Relaxed structures: Pnma Ca2GeO4(010) on Cm ScAl3N4(010) [wurtzite (11-20)]

2 cells of Ca2GeO4(010) on 2 of ScAl3N4(010), with [001] along [101]; the film is strained by −1.5% and −3.5% in the plane and +2.4% along its normal. The learned potential PET-MAD placed the film on the substrate, for up to three pairs of terminations. DFT then relaxed up to 6 Å on each side of the interface, with the rest of the substrate held and the rest of the film rigid, and the same atoms of each slab alone.

The interface (72 Al, 48 Ca, 24 Ge, 96 N, 96 O and 24 Sc atoms), relaxed in r2SCAN+rVV10:
360
Lattice="0.0003 10.1111 0 -11.1839 0 0 0 0 53.76" pbc="T T F"
Sc -8.468 4.989 7.261
Sc -2.876 4.989 7.261
N -6.631 9.406 7.342
N -1.039 9.406 7.342
N -6.542 4.471 7.545
N -0.95 4.471 7.545
N -8.326 1.934 7.627
N -2.735 1.934 7.627
N -8.405 6.927 7.622
N -2.813 6.927 7.622
Al -8.17 0.13 7.711
Al -2.578 0.13 7.711
Al -6.777 7.66 7.746
Al -1.185 7.66 7.746
Al -6.7 2.709 7.838
Al -1.108 2.709 7.838
Sc -11.158 10.06 8.937
Sc -5.566 10.06 8.937
N -9.457 4.414 8.956
N -3.865 4.414 8.956
Al -5.61 5.096 9.034
Al -0.018 5.096 9.034
N -11.178 2.033 9.133
N -5.586 2.033 9.133
Al -9.355 2.548 9.082
Al -3.763 2.548 9.082
N -11.182 7.06 9.089
N -5.59 7.06 9.089
Al -9.315 7.601 9.077
Al -3.723 7.601 9.077
N -9.179 9.515 9.075
N -3.587 9.515 9.075
Sc -8.412 5.04 10.613
Sc -2.819 5.04 10.613
N -6.603 9.48 10.614
N -1.011 9.48 10.614
Al -8.343 0.035 10.681
Al -2.751 0.035 10.681
N -8.364 2.008 10.686
N -2.772 2.008 10.686
Al -6.498 2.615 10.723
Al -0.906 2.615 10.723
N -6.408 4.523 10.678
N -0.816 4.523 10.678
N -8.4 7.117 10.701
N -2.808 7.117 10.701
Al -6.548 7.603 10.707
Al -0.956 7.603 10.707
N -11.182 2.079 12.267
N -5.59 2.079 12.267
Al -9.321 2.544 12.267
Al -3.729 2.544 12.267
N -9.426 4.414 12.267
N -3.834 4.414 12.267
Al -11.147 5.108 12.267
Al -5.555 5.108 12.267
N -11.145 7.068 12.267
N -5.553 7.068 12.267
Al -9.277 7.681 12.267
Al -3.685 7.681 12.267
N -9.186 9.583 12.267
N -3.594 9.583 12.267
Sc -11.182 10.11 12.267
Sc -5.59 10.11 12.267
Al -8.351 0.052 13.868
Al -2.759 0.052 13.868
N -8.349 2.012 13.868
N -2.757 2.012 13.868
Al -6.482 2.625 13.868
Al -0.89 2.625 13.868
N -6.39 4.527 13.868
N -0.798 4.527 13.868
Sc -8.386 5.054 13.868
Sc -2.795 5.054 13.868
N -8.385 7.134 13.868
N -2.793 7.134 13.868
Al -6.525 7.6 13.868
Al -0.933 7.6 13.868
N -6.63 9.47 13.868
N -1.038 9.47 13.868
N -11.182 2.079 15.469
N -5.59 2.079 15.469
Al -9.321 2.544 15.469
Al -3.729 2.544 15.469
N -9.426 4.414 15.469
N -3.834 4.414 15.469
Al -11.147 5.108 15.469
Al -5.555 5.108 15.469
N -11.145 7.068 15.469
N -5.553 7.068 15.469
Al -9.277 7.681 15.469
Al -3.685 7.681 15.469
N -9.186 9.583 15.469
N -3.594 9.583 15.469
Sc -11.182 10.11 15.469
Sc -5.59 10.11 15.469
Al -8.351 0.052 17.07
Al -2.759 0.052 17.07
N -8.349 2.012 17.07
N -2.757 2.012 17.07
Al -6.482 2.625 17.07
Al -0.89 2.625 17.07
N -6.39 4.527 17.07
N -0.798 4.527 17.07
Sc -8.386 5.054 17.07
Sc -2.795 5.054 17.07
N -8.385 7.134 17.07
N -2.793 7.134 17.07
Al -6.525 7.6 17.07
Al -0.933 7.6 17.07
N -6.63 9.47 17.07
N -1.038 9.47 17.07
N -11.182 2.079 18.67
N -5.59 2.079 18.67
Al -9.321 2.544 18.67
Al -3.729 2.544 18.67
N -9.426 4.414 18.67
N -3.834 4.414 18.67
Al -11.147 5.108 18.67
Al -5.555 5.108 18.67
N -11.145 7.068 18.67
N -5.553 7.068 18.67
Al -9.277 7.681 18.67
Al -3.685 7.681 18.67
N -9.186 9.583 18.67
N -3.594 9.583 18.67
Sc -11.182 10.11 18.67
Sc -5.59 10.11 18.67
Al -6.504 2.604 20.2
Al -0.891 2.603 20.249
N -6.418 4.512 20.233
N -2.787 7.11 20.244
Al -6.542 7.623 20.219
Al -8.367 0.041 20.3
Al -2.759 0.061 20.292
N -8.358 2.009 20.264
N -2.762 2.036 20.266
N -0.807 4.518 20.27
Sc -8.411 5.035 20.306
Sc -2.802 5.031 20.316
N -8.386 7.115 20.253
Al -0.934 7.611 20.261
N -6.618 9.492 20.321
N -1.019 9.489 20.324
N -5.569 2.039 21.706
N -11.176 2.01 21.78
Al -5.568 5.12 21.767
N -11.155 7.05 21.833
N -5.557 7.072 21.758
Al -9.296 7.645 21.845
Al -3.672 7.673 21.828
Al -9.348 2.497 21.858
Al -3.731 2.554 21.866
Al -11.151 5.086 21.865
N -9.202 9.544 21.906
N -3.621 9.587 21.886
N -9.418 4.39 21.951
N -3.839 4.459 22.005
Sc -5.618 10.091 21.989
Sc -0.034 10.057 22.032
Al -6.497 2.577 23.202
Al -6.524 7.605 23.298
N -8.318 1.935 23.439
N -2.734 2.025 23.422
Al -0.879 2.494 23.397
N -6.477 4.485 23.38
N -8.347 7.058 23.422
N -2.792 7.082 23.395
N -0.78 4.378 23.45
Al -0.955 7.552 23.469
Al -2.824 0.071 23.556
Sc -8.451 4.986 23.621
Al -8.457 10.037 23.601
Sc -2.703 5.033 23.651
N -1.118 9.401 23.671
N -6.673 9.453 23.72
Al -5.275 5.298 24.498
N -5.421 2.129 24.597
N -5.442 7.037 24.713
N -11.13 1.754 24.762
N -11.121 6.779 24.819
Al -9.455 2.329 24.932
Al -10.977 4.997 24.879
Al -9.48 7.508 24.896
Al -3.724 7.801 24.895
Al -3.69 2.628 24.971
N -9.366 9.321 25.147
N -3.836 9.649 25.066
Sc -5.636 0.365 25.236
N -9.407 4.156 25.327
N -3.918 4.464 25.288
Sc -0.185 10.033 25.407
Ca -6.808 3.286 25.999
Ca -6.915 8.146 26.008
O -2.891 7.255 26.383
O -8.487 1.786 26.453
O -2.927 2.044 26.478
O -8.54 6.76 26.467
O -5.944 1.371 27.343
O -1.286 9.452 27.399
Ca -3.898 5.598 27.629
Ge -1.684 7.725 27.572
Ca -3.617 0.251 27.719
O -6.002 6.759 27.689
Ge -7.625 0.928 27.757
O -0.274 2.141 27.815
Ge -1.917 2.735 27.761
Ca -9.641 3.377 27.836
Ge -7.601 6.037 27.833
O -0.176 6.901 27.788
O -7.578 9.32 27.833
O -7.431 4.317 27.873
O -1.964 4.445 27.875
Ca -9.665 8.26 27.944
O -2.589 7.245 29.038
O -2.644 1.84 29.148
O -8.166 1.753 29.191
O -8.303 6.789 29.244
Ca -0.681 0.588 29.374
Ca -6.255 3.08 29.42
Ca -0.875 5.614 29.451
Ca -6.373 8.179 29.47
O -10.115 4.263 29.842
O -4.474 4.566 29.762
O -4.519 9.604 29.759
O -10.062 9.301 29.862
O -6.873 4.519 31.141
Ca -3.204 8.09 31.145
Ge -5.259 0.223 31.189
Ca -8.811 0.679 31.23
O -10.918 1.744 31.184
O -5.332 1.954 31.179
Ca -3.204 2.995 31.16
Ge -10.882 3.474 31.211
O -1.32 4.184 31.234
Ge -5.258 5.273 31.178
Ca -8.832 5.705 31.231
O -10.964 6.808 31.198
O -5.34 7.008 31.178
Ge -10.889 8.534 31.218
O -1.305 9.296 31.171
O -6.884 9.615 31.198
O -10.099 4.205 32.61
O -4.495 4.557 32.602
O -10.099 9.261 32.61
O -4.495 9.613 32.602
Ca -0.771 0.593 32.919
Ca -6.359 3.122 32.922
Ca -0.771 5.648 32.919
Ca -6.359 8.177 32.922
O -8.224 1.688 33.238
O -2.625 2.04 33.233
O -8.223 6.744 33.238
O -2.624 7.096 33.233
Ca -3.905 0.519 34.656
Ge -7.463 0.952 34.653
O -5.841 1.669 34.655
O -0.246 2.022 34.651
Ge -1.866 2.759 34.653
Ca -9.501 3.194 34.654
O -7.375 4.278 34.654
O -1.814 4.49 34.654
Ca -3.905 5.575 34.656
Ge -7.462 6.008 34.653
O -5.841 6.725 34.655
O -0.246 7.077 34.651
Ge -1.866 7.815 34.653
Ca -9.5 8.25 34.654
O -7.375 9.334 34.654
O -1.814 9.546 34.654
O -8.226 1.687 36.067
O -2.622 2.04 36.074
O -8.226 6.743 36.067
O -2.621 7.096 36.074
Ca -0.767 0.594 36.386
Ca -6.362 3.121 36.387
Ca -0.766 5.65 36.386
Ca -6.362 8.177 36.387
O -10.095 4.205 36.7
O -4.496 4.556 36.707
O -10.095 9.261 36.7
O -4.496 9.612 36.707
Ge -5.258 0.236 38.121
Ca -8.813 0.67 38.12
O -10.907 1.756 38.12
O -5.348 1.965 38.12
Ca -3.219 3.049 38.12
Ge -10.853 3.487 38.121
O -1.29 4.224 38.12
O -6.879 4.572 38.121
Ge -5.258 5.291 38.121
Ca -8.813 5.726 38.12
O -10.907 6.812 38.12
O -5.348 7.02 38.12
Ca -3.219 8.104 38.12
Ge -10.852 8.542 38.121
O -1.29 9.279 38.12
O -6.878 9.627 38.121
O -10.099 4.205 39.544
O -4.495 4.557 39.536
O -10.099 9.261 39.544
O -4.495 9.613 39.536
Ca -0.771 0.593 39.853
Ca -6.359 3.122 39.856
Ca -0.771 5.648 39.853
Ca -6.359 8.177 39.856
O -8.224 1.688 40.172
O -2.625 2.04 40.167
O -8.223 6.744 40.172
O -2.624 7.096 40.167
O -0.207 2.04 41.548
Ca -9.463 3.192 41.546
O -0.207 7.096 41.548
Ca -9.463 8.248 41.546
Ca -3.962 0.541 41.588
Ge -7.46 0.978 41.616
O -5.878 1.761 41.649
Ge -1.836 2.754 41.555
O -7.409 4.302 41.593
O -1.782 4.483 41.587
Ca -3.961 5.597 41.588
Ge -7.46 6.034 41.616
O -5.878 6.817 41.649
Ge -1.836 7.81 41.555
O -7.409 9.357 41.593
O -1.782 9.538 41.587
O -2.564 1.946 42.934
O -2.564 7.001 42.934
O -8.317 1.632 43.022
O -8.316 6.688 43.022
Ca -0.641 0.562 43.227
Ca -0.641 5.617 43.227
Ca -6.524 3.23 43.513
O -4.656 4.624 43.535
Ca -6.524 8.286 43.513
O -4.655 9.679 43.535
O -9.968 4.091 43.711
O -9.968 9.146 43.711
Ca -3.365 3.171 44.643
Ca -3.365 8.226 44.643
O -1.317 4.033 44.785
O -1.317 9.088 44.785
O -5.27 2.115 44.949
O -5.27 7.171 44.949
Ge -5.111 0.408 45.078
Ca -8.801 0.529 45.06
Ge -10.875 3.386 45.061
Ge -5.111 5.464 45.078
Ca -8.801 5.584 45.06
Ge -10.875 8.441 45.061
O -11.008 1.647 45.154
O -11.008 6.702 45.154
O -6.735 4.8 45.287
O -6.735 9.856 45.287
O -3.61 0.112 46.031
O -3.61 5.168 46.031
Ca -1.323 0.368 46.45
Ca -1.322 5.423 46.45
O -10.42 4.251 46.501
O -10.42 9.307 46.501

The strained slab of Pnma Ca2GeO4(010) alone (48 Ca, 24 Ge and 96 O atoms), relaxed in r2SCAN+rVV10:
168
Lattice="0.0003 10.1111 0 -11.1839 0 0 0 0 33.6" pbc="T T F"
O -7.893 1.722 6.692
Ca -5.813 2.892 6.729
O -7.893 6.778 6.692
Ca -5.814 7.949 6.729
O -3.516 2.639 7.158
O -3.517 7.698 7.16
O -0.392 2.274 7.894
O -0.392 7.328 7.893
O -7.297 4.175 8.03
O -7.298 9.23 8.03
Ge -7.435 0.859 8.134
Ge -2.017 2.936 8.114
Ca -9.509 3.056 8.123
Ge -7.436 5.915 8.134
Ge -2.015 7.992 8.114
Ca -9.509 8.111 8.123
O -1.855 4.643 8.246
O -1.851 9.698 8.246
O -5.811 1.513 8.401
O -5.812 6.57 8.401
Ca -3.759 0.639 8.536
Ca -3.76 5.698 8.538
O -8.348 1.562 9.48
O -8.349 6.617 9.479
Ca -0.594 0.704 9.672
O -2.47 2.091 9.654
Ca -0.594 5.758 9.672
O -2.469 7.148 9.655
Ca -6.484 3.096 9.959
Ca -6.484 8.152 9.959
O -9.991 4.155 10.168
O -4.569 4.479 10.246
O -9.991 9.21 10.168
O -4.568 9.534 10.246
O -1.254 4.294 11.532
O -1.254 9.35 11.532
Ge -5.294 0.228 11.631
O -10.911 1.772 11.595
O -5.353 1.957 11.601
Ca -3.166 3.073 11.601
Ge -10.859 3.505 11.572
O -6.924 4.569 11.64
Ge -5.294 5.283 11.632
O -10.911 6.827 11.594
O -5.353 7.013 11.601
Ca -3.166 8.129 11.601
Ge -10.859 8.561 11.572
O -6.924 9.624 11.64
Ca -8.851 0.667 11.651
Ca -8.851 5.722 11.65
O -10.098 4.211 13.02
O -4.493 4.562 13.012
O -10.097 9.266 13.02
O -4.493 9.618 13.012
Ca -0.769 0.598 13.33
Ca -6.357 3.127 13.332
Ca -0.769 5.654 13.33
Ca -6.357 8.183 13.332
O -8.222 1.693 13.648
O -2.623 2.046 13.643
O -8.222 6.749 13.648
O -2.623 7.101 13.643
Ca -3.903 0.524 15.067
Ge -7.461 0.957 15.063
O -5.839 1.675 15.066
O -0.244 2.027 15.062
Ge -1.864 2.765 15.063
Ca -9.499 3.199 15.064
O -7.373 4.284 15.065
O -1.812 4.495 15.065
Ca -3.903 5.58 15.067
Ge -7.46 6.013 15.063
O -5.839 6.73 15.066
O -0.244 7.083 15.062
Ge -1.864 7.82 15.063
Ca -9.498 8.255 15.064
O -7.373 9.339 15.065
O -1.812 9.551 15.065
O -8.225 1.693 16.477
O -2.62 2.045 16.485
O -8.224 6.748 16.477
O -2.62 7.101 16.485
Ca -0.765 0.6 16.796
Ca -6.36 3.127 16.798
Ca -0.765 5.655 16.796
Ca -6.36 8.182 16.798
O -10.094 4.211 17.11
O -4.494 4.561 17.117
O -10.093 9.266 17.11
O -4.494 9.617 17.117
Ge -5.256 0.241 18.532
Ca -8.811 0.676 18.531
O -10.905 1.761 18.53
O -5.346 1.97 18.53
Ca -3.218 3.054 18.53
Ge -10.851 3.492 18.531
O -1.288 4.229 18.531
O -6.877 4.577 18.532
Ge -5.256 5.296 18.532
Ca -8.811 5.731 18.531
O -10.905 6.817 18.53
O -5.346 7.026 18.53
Ca -3.217 8.109 18.53
Ge -10.851 8.547 18.531
O -1.288 9.285 18.531
O -6.876 9.633 18.532
O -4.493 4.562 19.947
O -4.493 9.618 19.947
O -10.098 4.211 19.954
O -10.097 9.266 19.954
Ca -0.769 0.598 20.264
Ca -6.357 3.127 20.266
Ca -0.769 5.654 20.264
Ca -6.357 8.183 20.266
O -8.222 1.693 20.582
O -2.623 2.046 20.577
O -8.222 6.749 20.582
O -2.623 7.101 20.577
Ca -3.96 0.547 21.998
Ge -7.458 0.984 22.026
O -0.206 2.045 21.959
Ge -1.835 2.76 21.966
Ca -9.461 3.198 21.956
O -7.407 4.307 22.004
O -1.78 4.488 21.998
Ca -3.96 5.602 21.998
Ge -7.458 6.039 22.026
O -0.206 7.101 21.959
Ge -1.834 7.815 21.966
Ca -9.461 8.253 21.956
O -7.407 9.363 22.004
O -1.78 9.543 21.998
O -5.876 1.767 22.059
O -5.876 6.822 22.059
O -2.562 1.951 23.345
O -2.562 7.007 23.345
O -8.315 1.638 23.433
O -8.315 6.693 23.433
Ca -0.639 0.567 23.638
Ca -0.639 5.623 23.638
Ca -6.522 3.236 23.923
O -4.654 4.629 23.946
Ca -6.522 8.291 23.923
O -4.654 9.685 23.946
O -9.966 4.096 24.121
O -9.966 9.152 24.121
Ca -3.363 3.176 25.054
Ca -3.363 8.231 25.054
O -1.315 4.038 25.195
O -1.315 9.094 25.195
O -5.268 2.12 25.36
O -5.268 7.176 25.36
Ge -5.109 0.414 25.489
Ca -8.799 0.534 25.471
Ge -10.873 3.391 25.471
Ge -5.109 5.469 25.489
Ca -8.799 5.59 25.471
Ge -10.873 8.447 25.471
O -11.006 1.652 25.565
O -11.006 6.708 25.565
O -6.733 4.806 25.698
O -6.733 9.861 25.698
O -3.608 0.117 26.441
O -3.608 5.173 26.441
Ca -1.321 0.373 26.86
O -10.418 4.256 26.911
Ca -1.32 5.429 26.86
O -10.418 9.312 26.911
